Relaxed surfaces of Ni5Cu7 (Cmmm)

Miller indices refer to the conventional cell with roughly a = 5.1 Å, b = 15.2 Å, c = 3.6 Å. A slab's termination, or an adsorbate's site, needn't be the most stable one. Unless it was free, the lattice is the bulk crystal's, which may come from another functional.

A (201) slab (28 Cu and 20 Ni atoms, net moment 7.5 μB), relaxed in RPBE:
48
Lattice="8.8503 0 0 4.4195 7.6678 0 0 0 20.4325" pbc="T T F"
Cu 7.352 0.01 7.036
Cu 9.59 1.304 7.036
Cu 2.972 0.005 7.073
Ni 7.379 2.547 7.136
Cu 5.161 3.811 7.066
Cu 7.391 5.1 7.066
Cu 11.782 5.095 7.073
Cu 5.159 6.389 7.06
Ni 5.147 1.265 7.152
Ni 2.967 2.54 7.174
Ni 9.604 3.841 7.152
Ni 9.587 6.366 7.174
Ni 3.691 1.263 9.184
Cu 8.121 1.263 9.158
Cu 1.487 2.547 9.188
Cu 5.892 2.563 9.166
Ni 3.678 3.825 9.168
Cu 8.107 3.843 9.166
Ni 5.9 5.105 9.153
Ni 10.332 5.1 9.184
Cu 3.686 6.375 9.173
Ni 8.119 6.392 9.168
Cu 5.906 7.657 9.173
Cu 10.321 7.651 9.188
Cu 4.42 2.546 11.244
Ni 2.216 3.83 11.249
Cu 8.857 5.11 11.244
Ni 8.845 7.661 11.249
Cu 6.65 1.25 11.266
Ni 2.23 1.268 11.265
Cu 8.866 2.53 11.266
Cu 6.637 3.83 11.274
Cu 4.421 5.104 11.26
Cu 6.64 6.386 11.26
Ni 11.058 6.369 11.265
Ni 4.427 7.655 11.279
Ni 5.154 1.253 13.281
Ni 7.379 2.546 13.296
Ni 2.941 2.553 13.258
Ni 9.611 3.828 13.281
Ni 9.59 6.395 13.258
Cu 0.746 1.282 13.366
Cu 5.168 3.789 13.396
Cu 2.935 5.088 13.36
Cu 7.406 5.083 13.396
Cu 5.168 6.372 13.373
Cu 7.396 7.666 13.36
Cu 11.787 7.661 13.366

A (201) slab with H added as an adsorbate (28 Cu, 1 H and 20 Ni atoms, net moment 7.5 μB), relaxed in RPBE with the first 24 atoms held:
49
Lattice="8.8503 0 0 4.4195 7.6678 0 0 0 20.4325" pbc="T T F"
Cu 2.972 0.005 5.823
Cu 7.352 0.01 5.786
Cu 9.59 1.304 5.786
Cu 5.161 3.811 5.816
Cu 7.391 5.1 5.816
Cu 11.782 5.095 5.823
Cu 5.159 6.389 5.81
Ni 5.147 1.265 5.902
Ni 2.967 2.54 5.924
Ni 7.379 2.547 5.886
Ni 9.604 3.841 5.902
Ni 9.587 6.366 5.924
Ni 3.691 1.263 7.934
Cu 8.121 1.263 7.908
Cu 1.487 2.547 7.938
Cu 5.892 2.563 7.916
Ni 3.678 3.825 7.918
Cu 8.107 3.843 7.916
Ni 5.9 5.105 7.903
Ni 10.332 5.1 7.934
Cu 3.686 6.375 7.923
Ni 8.119 6.392 7.918
Cu 5.906 7.657 7.923
Cu 10.321 7.651 7.938
Ni 2.231 1.269 10.009
Cu 6.65 1.253 10.008
Cu 4.423 2.541 9.997
Cu 8.864 2.528 10.018
Ni 2.219 3.83 9.993
Cu 6.641 3.827 10.028
Cu 4.425 5.099 10.007
Cu 8.857 5.108 9.988
Cu 6.642 6.386 10.005
Ni 11.061 6.373 10.016
Ni 4.424 7.653 10.03
Ni 8.847 7.658 9.997
Ni 2.943 2.56 12
Ni 9.616 3.832 12.021
Ni 9.585 6.375 12
Cu 2.99 0.004 12.098
Cu 7.37 0.001 12.14
Cu 0.769 1.284 12.11
Ni 5.169 1.261 12.061
Ni 7.397 2.546 12.086
Cu 5.168 3.802 12.149
Cu 2.942 5.095 12.103
Cu 7.408 5.086 12.141
Cu 5.172 6.378 12.115
H 6.548 1.436 13.006

A (201) slab with H added as an adsorbate (28 Cu, 1 H and 20 Ni atoms, net moment 7.5 μB), relaxed in RPBE with the first 24 atoms held:
49
Lattice="8.8503 0 0 4.4195 7.6678 0 0 0 20.4325" pbc="T T F"
Cu 2.972 0.005 5.823
Cu 7.352 0.01 5.786
Cu 9.59 1.304 5.786
Cu 5.161 3.811 5.816
Cu 7.391 5.1 5.816
Cu 11.782 5.095 5.823
Cu 5.159 6.389 5.81
Ni 5.147 1.265 5.902
Ni 2.967 2.54 5.924
Ni 7.379 2.547 5.886
Ni 9.604 3.841 5.902
Ni 9.587 6.366 5.924
Ni 3.691 1.263 7.934
Cu 8.121 1.263 7.908
Cu 1.487 2.547 7.938
Cu 5.892 2.563 7.916
Ni 3.678 3.825 7.918
Cu 8.107 3.843 7.916
Ni 5.9 5.105 7.903
Ni 10.332 5.1 7.934
Cu 3.686 6.375 7.923
Ni 8.119 6.392 7.918
Cu 5.906 7.657 7.923
Cu 10.321 7.651 7.938
Ni 2.232 1.272 10.008
Cu 6.651 1.251 10.011
Cu 4.416 2.549 9.997
Cu 8.868 2.536 10.017
Ni 2.215 3.827 9.981
Cu 6.638 3.833 10.019
Cu 4.418 5.103 10.014
Cu 8.861 5.109 9.999
Cu 6.641 6.389 10.004
Ni 11.061 6.366 10.016
Ni 4.427 7.658 10.028
Ni 8.845 7.663 9.992
Ni 5.153 1.258 12.023
Ni 2.949 2.566 12.036
Ni 7.376 2.55 12.038
Ni 9.574 6.423 12.001
Cu 2.97 0.008 12.102
Cu 0.741 1.279 12.106
Cu 5.184 3.795 12.145
Ni 9.605 3.834 12.061
Cu 7.408 5.09 12.14
Cu 11.78 5.098 12.126
Cu 5.167 6.377 12.116
Cu 11.784 7.665 12.11
H 2.141 3.675 12.991

A (201) slab (35 Cu and 25 Ni atoms, net moment 9.8 μB), relaxed in RPBE:
60
Lattice="8.8503 0 0 4.4195 7.6678 0 0 0 22.5214" pbc="T T F"
Cu 7.35 0.017 7.038
Cu 9.585 1.309 7.038
Cu 5.158 6.39 7.043
Cu 2.972 0.004 7.07
Ni 7.375 2.553 7.142
Cu 5.158 3.81 7.064
Cu 7.394 5.101 7.064
Cu 11.782 5.095 7.07
Ni 5.144 1.267 7.154
Ni 2.963 2.54 7.178
Ni 9.603 3.843 7.154
Ni 9.59 6.369 7.178
Ni 5.899 5.107 9.132
Ni 3.69 1.261 9.186
Cu 8.115 1.273 9.168
Cu 1.481 2.55 9.199
Cu 5.886 2.562 9.174
Ni 3.673 3.822 9.171
Cu 8.111 3.847 9.174
Ni 10.335 5.101 9.186
Cu 3.684 6.381 9.156
Ni 8.124 6.394 9.171
Cu 5.902 7.663 9.156
Cu 10.321 7.658 9.199
Cu 4.42 5.109 11.227
Cu 6.636 6.389 11.227
Ni 2.227 1.272 11.261
Cu 6.647 1.256 11.295
Cu 4.412 2.534 11.261
Cu 8.863 2.536 11.295
Ni 2.216 3.823 11.261
Cu 6.641 3.823 11.261
Cu 8.871 5.111 11.261
Ni 11.056 6.373 11.261
Ni 4.426 7.657 11.261
Ni 8.851 7.657 11.261
Ni 2.948 2.545 13.335
Cu 5.172 3.798 13.348
Cu 2.951 5.095 13.322
Cu 7.397 5.084 13.348
Ni 9.593 6.384 13.335
Cu 7.381 7.655 13.322
Cu 0.749 1.265 13.366
Ni 5.159 1.251 13.35
Ni 7.384 2.538 13.389
Ni 9.61 3.823 13.35
Cu 5.168 6.372 13.353
Cu 11.8 7.65 13.366
Ni 3.693 1.276 15.343
Ni 10.32 5.105 15.343
Ni 3.679 3.802 15.368
Ni 5.908 5.093 15.379
Ni 8.139 6.378 15.368
Cu 8.125 1.255 15.478
Cu 5.889 2.544 15.457
Cu 1.501 2.55 15.452
Cu 8.125 3.836 15.457
Cu 3.698 6.337 15.484
Cu 5.933 7.628 15.484
Cu 10.311 7.641 15.452

A (201) slab with H added as an adsorbate (35 Cu, 1 H and 25 Ni atoms, net moment 8.8 μB), relaxed in RPBE with the first 36 atoms held:
61
Lattice="8.8503 0 0 4.4195 7.6678 0 0 0 22.5214" pbc="T T F"
Cu 2.972 0.004 5.82
Cu 7.35 0.017 5.788
Cu 9.585 1.309 5.788
Cu 5.158 3.81 5.814
Cu 7.394 5.101 5.814
Cu 11.782 5.095 5.82
Cu 5.158 6.39 5.793
Ni 5.144 1.267 5.904
Ni 2.963 2.54 5.928
Ni 7.375 2.553 5.892
Ni 9.603 3.843 5.904
Ni 9.59 6.369 5.928
Ni 3.69 1.261 7.936
Cu 8.115 1.273 7.918
Cu 1.481 2.55 7.949
Cu 5.886 2.562 7.924
Ni 3.673 3.822 7.921
Cu 8.111 3.847 7.924
Ni 5.899 5.107 7.882
Ni 10.335 5.101 7.936
Cu 3.684 6.381 7.906
Ni 8.124 6.394 7.921
Cu 5.902 7.663 7.906
Cu 10.321 7.658 7.949
Ni 2.227 1.272 10.011
Cu 6.647 1.256 10.045
Cu 4.412 2.534 10.011
Cu 8.863 2.536 10.045
Ni 2.216 3.823 10.011
Cu 6.641 3.823 10.011
Cu 4.42 5.109 9.977
Cu 8.871 5.111 10.011
Cu 6.636 6.389 9.977
Ni 11.056 6.373 10.011
Ni 4.426 7.657 10.011
Ni 8.851 7.657 10.011
Cu 0.751 1.267 12.111
Ni 5.162 1.257 12.103
Ni 2.95 2.543 12.083
Ni 7.38 2.538 12.141
Cu 5.17 3.802 12.09
Ni 9.611 3.825 12.096
Cu 2.953 5.091 12.075
Cu 7.395 5.084 12.1
Cu 5.172 6.371 12.108
Ni 9.596 6.386 12.08
Cu 11.803 7.648 12.113
Cu 7.382 7.655 12.067
Ni 3.688 1.258 14.088
Ni 3.696 3.814 14.149
Ni 10.324 5.115 14.087
Ni 8.144 6.385 14.11
Cu 8.13 1.263 14.22
Cu 1.517 2.559 14.189
Cu 5.892 2.553 14.232
Cu 8.148 3.841 14.201
Ni 5.926 5.095 14.171
Cu 3.699 6.351 14.236
Cu 5.936 7.633 14.227
Cu 10.317 7.651 14.195
H 5.073 3.99 15.094

A (201) slab with H added as an adsorbate (35 Cu, 1 H and 25 Ni atoms, net moment 8.7 μB), relaxed in RPBE with the first 36 atoms held:
61
Lattice="8.8503 0 0 4.4195 7.6678 0 0 0 22.5214" pbc="T T F"
Cu 2.972 0.004 5.82
Cu 7.35 0.017 5.788
Cu 9.585 1.309 5.788
Cu 5.158 3.81 5.814
Cu 7.394 5.101 5.814
Cu 11.782 5.095 5.82
Cu 5.158 6.39 5.793
Ni 5.144 1.267 5.904
Ni 2.963 2.54 5.928
Ni 7.375 2.553 5.892
Ni 9.603 3.843 5.904
Ni 9.59 6.369 5.928
Ni 3.69 1.261 7.936
Cu 8.115 1.273 7.918
Cu 1.481 2.55 7.949
Cu 5.886 2.562 7.924
Ni 3.673 3.822 7.921
Cu 8.111 3.847 7.924
Ni 5.899 5.107 7.882
Ni 10.335 5.101 7.936
Cu 3.684 6.381 7.906
Ni 8.124 6.394 7.921
Cu 5.902 7.663 7.906
Cu 10.321 7.658 7.949
Ni 2.227 1.272 10.011
Cu 6.647 1.256 10.045
Cu 4.412 2.534 10.011
Cu 8.863 2.536 10.045
Ni 2.216 3.823 10.011
Cu 6.641 3.823 10.011
Cu 4.42 5.109 9.977
Cu 8.871 5.111 10.011
Cu 6.636 6.389 9.977
Ni 11.056 6.373 10.011
Ni 4.426 7.657 10.011
Ni 8.851 7.657 10.011
Cu 0.75 1.269 12.12
Ni 5.154 1.252 12.095
Ni 2.952 2.543 12.065
Ni 7.38 2.541 12.139
Cu 5.165 3.8 12.099
Ni 9.612 3.821 12.104
Cu 2.949 5.092 12.08
Cu 7.396 5.085 12.094
Cu 5.166 6.374 12.098
Ni 9.591 6.386 12.08
Cu 7.381 7.661 12.077
Cu 11.797 7.653 12.111
Ni 3.677 1.275 14.123
Ni 5.905 5.099 14.121
Ni 10.305 5.135 14.09
Ni 8.135 6.383 14.112
Cu 8.123 1.259 14.222
Cu 5.894 2.549 14.199
Cu 1.498 2.562 14.219
Ni 3.678 3.811 14.151
Cu 8.124 3.841 14.202
Cu 3.692 6.339 14.228
Cu 5.921 7.619 14.234
Cu 10.304 7.652 14.194
H 3.127 2.529 15.079

A (201) slab with S added as an adsorbate (35 Cu, 25 Ni and 1 S atoms, net moment 8.6 μB), relaxed in RPBE with the first 36 atoms held:
61
Lattice="8.8503 0 0 4.4195 7.6678 0 0 0 22.5214" pbc="T T F"
Cu 2.972 0.004 5.82
Cu 7.35 0.017 5.788
Cu 9.585 1.309 5.788
Cu 5.158 3.81 5.814
Cu 7.394 5.101 5.814
Cu 11.782 5.095 5.82
Cu 5.158 6.39 5.793
Ni 5.144 1.267 5.904
Ni 2.963 2.54 5.928
Ni 7.375 2.553 5.892
Ni 9.603 3.843 5.904
Ni 9.59 6.369 5.928
Ni 3.69 1.261 7.936
Cu 8.115 1.273 7.918
Cu 1.481 2.55 7.949
Cu 5.886 2.562 7.924
Ni 3.673 3.822 7.921
Cu 8.111 3.847 7.924
Ni 5.899 5.107 7.882
Ni 10.335 5.101 7.936
Cu 3.684 6.381 7.906
Ni 8.124 6.394 7.921
Cu 5.902 7.663 7.906
Cu 10.321 7.658 7.949
Ni 2.227 1.272 10.011
Cu 6.647 1.256 10.045
Cu 4.412 2.534 10.011
Cu 8.863 2.536 10.045
Ni 2.216 3.823 10.011
Cu 6.641 3.823 10.011
Cu 4.42 5.109 9.977
Cu 8.871 5.111 10.011
Cu 6.636 6.389 9.977
Ni 11.056 6.373 10.011
Ni 4.426 7.657 10.011
Ni 8.851 7.657 10.011
Cu 0.745 1.266 12.108
Ni 5.159 1.269 12.093
Ni 2.947 2.548 12.078
Ni 7.376 2.551 12.129
Cu 5.166 3.817 12.121
Ni 9.614 3.828 12.087
Cu 2.954 5.09 12.086
Cu 7.397 5.093 12.096
Cu 5.174 6.369 12.121
Ni 9.6 6.394 12.072
Cu 11.808 7.645 12.125
Cu 7.379 7.66 12.058
Ni 3.69 1.272 14.071
Ni 10.29 5.136 14.085
Ni 8.167 6.408 14.094
Cu 1.533 0.006 14.221
Cu 5.89 0.011 14.186
Cu 8.125 1.291 14.21
Cu 1.494 2.563 14.18
Cu 5.9 2.555 14.21
Ni 3.647 3.771 14.182
Cu 8.151 3.847 14.189
Ni 6.006 5.136 14.214
Cu 12.518 6.407 14.291
S 4.543 4.911 15.752

A (201) slab with S added as an adsorbate (35 Cu, 25 Ni and 1 S atoms, net moment 8.6 μB), relaxed in RPBE with the first 36 atoms held:
61
Lattice="8.8503 0 0 4.4195 7.6678 0 0 0 22.5214" pbc="T T F"
Cu 2.972 0.004 5.82
Cu 7.35 0.017 5.788
Cu 9.585 1.309 5.788
Cu 5.158 3.81 5.814
Cu 7.394 5.101 5.814
Cu 11.782 5.095 5.82
Cu 5.158 6.39 5.793
Ni 5.144 1.267 5.904
Ni 2.963 2.54 5.928
Ni 7.375 2.553 5.892
Ni 9.603 3.843 5.904
Ni 9.59 6.369 5.928
Ni 3.69 1.261 7.936
Cu 8.115 1.273 7.918
Cu 1.481 2.55 7.949
Cu 5.886 2.562 7.924
Ni 3.673 3.822 7.921
Cu 8.111 3.847 7.924
Ni 5.899 5.107 7.882
Ni 10.335 5.101 7.936
Cu 3.684 6.381 7.906
Ni 8.124 6.394 7.921
Cu 5.902 7.663 7.906
Cu 10.321 7.658 7.949
Ni 2.227 1.272 10.011
Cu 6.647 1.256 10.045
Cu 4.412 2.534 10.011
Cu 8.863 2.536 10.045
Ni 2.216 3.823 10.011
Cu 6.641 3.823 10.011
Cu 4.42 5.109 9.977
Cu 8.871 5.111 10.011
Cu 6.636 6.389 9.977
Ni 11.056 6.373 10.011
Ni 4.426 7.657 10.011
Ni 8.851 7.657 10.011
Cu 0.747 1.267 12.104
Ni 5.169 1.27 12.108
Ni 2.947 2.55 12.077
Ni 7.368 2.537 12.143
Cu 5.167 3.813 12.123
Ni 9.607 3.824 12.088
Cu 2.951 5.088 12.074
Cu 7.395 5.09 12.098
Cu 5.179 6.371 12.114
Ni 9.598 6.394 12.073
Cu 11.808 7.642 12.113
Cu 7.383 7.662 12.06
Ni 3.688 1.26 14.078
Ni 10.304 5.133 14.073
Ni 8.166 6.412 14.095
Cu 1.524 -0.001 14.219
Cu 8.134 1.258 14.208
Cu 1.486 2.555 14.179
Ni 3.607 3.803 14.178
Cu 8.158 3.847 14.191
Ni 6.004 5.174 14.229
Cu 10.332 7.655 14.187
Cu 5.907 2.548 14.282
Cu 3.702 6.355 14.253
S 5.008 4.062 15.76

A (201) slab with S added as an adsorbate (35 Cu, 25 Ni and 1 S atoms, net moment 8.8 μB), relaxed in RPBE with the first 36 atoms held:
61
Lattice="8.8503 0 0 4.4195 7.6678 0 0 0 22.5214" pbc="T T F"
Cu 2.972 0.004 5.82
Cu 7.35 0.017 5.788
Cu 9.585 1.309 5.788
Cu 5.158 3.81 5.814
Cu 7.394 5.101 5.814
Cu 11.782 5.095 5.82
Cu 5.158 6.39 5.793
Ni 5.144 1.267 5.904
Ni 2.963 2.54 5.928
Ni 7.375 2.553 5.892
Ni 9.603 3.843 5.904
Ni 9.59 6.369 5.928
Ni 3.69 1.261 7.936
Cu 8.115 1.273 7.918
Cu 1.481 2.55 7.949
Cu 5.886 2.562 7.924
Ni 3.673 3.822 7.921
Cu 8.111 3.847 7.924
Ni 5.899 5.107 7.882
Ni 10.335 5.101 7.936
Cu 3.684 6.381 7.906
Ni 8.124 6.394 7.921
Cu 5.902 7.663 7.906
Cu 10.321 7.658 7.949
Ni 2.227 1.272 10.011
Cu 6.647 1.256 10.045
Cu 4.412 2.534 10.011
Cu 8.863 2.536 10.045
Ni 2.216 3.823 10.011
Cu 6.641 3.823 10.011
Cu 4.42 5.109 9.977
Cu 8.871 5.111 10.011
Cu 6.636 6.389 9.977
Ni 11.056 6.373 10.011
Ni 4.426 7.657 10.011
Ni 8.851 7.657 10.011
Cu 0.756 1.276 12.125
Ni 5.15 1.251 12.096
Ni 2.959 2.539 12.066
Ni 7.377 2.538 12.142
Cu 5.163 3.798 12.106
Ni 9.617 3.811 12.114
Cu 2.956 5.088 12.079
Cu 7.399 5.081 12.088
Cu 5.169 6.375 12.095
Ni 9.596 6.384 12.072
Cu 7.386 7.658 12.072
Cu 11.803 7.652 12.105
Ni 5.929 5.114 14.118
Ni 10.309 5.143 14.083
Ni 8.147 6.358 14.103
Ni 3.72 1.197 14.155
Cu 8.123 1.262 14.211
Cu 5.903 2.547 14.213
Cu 8.121 3.836 14.197
Ni 3.714 3.879 14.195
Cu 3.708 6.365 14.223
Cu 5.927 7.616 14.228
Cu 10.332 7.638 14.185
Cu 1.491 2.574 14.26
S 3.217 2.517 15.761
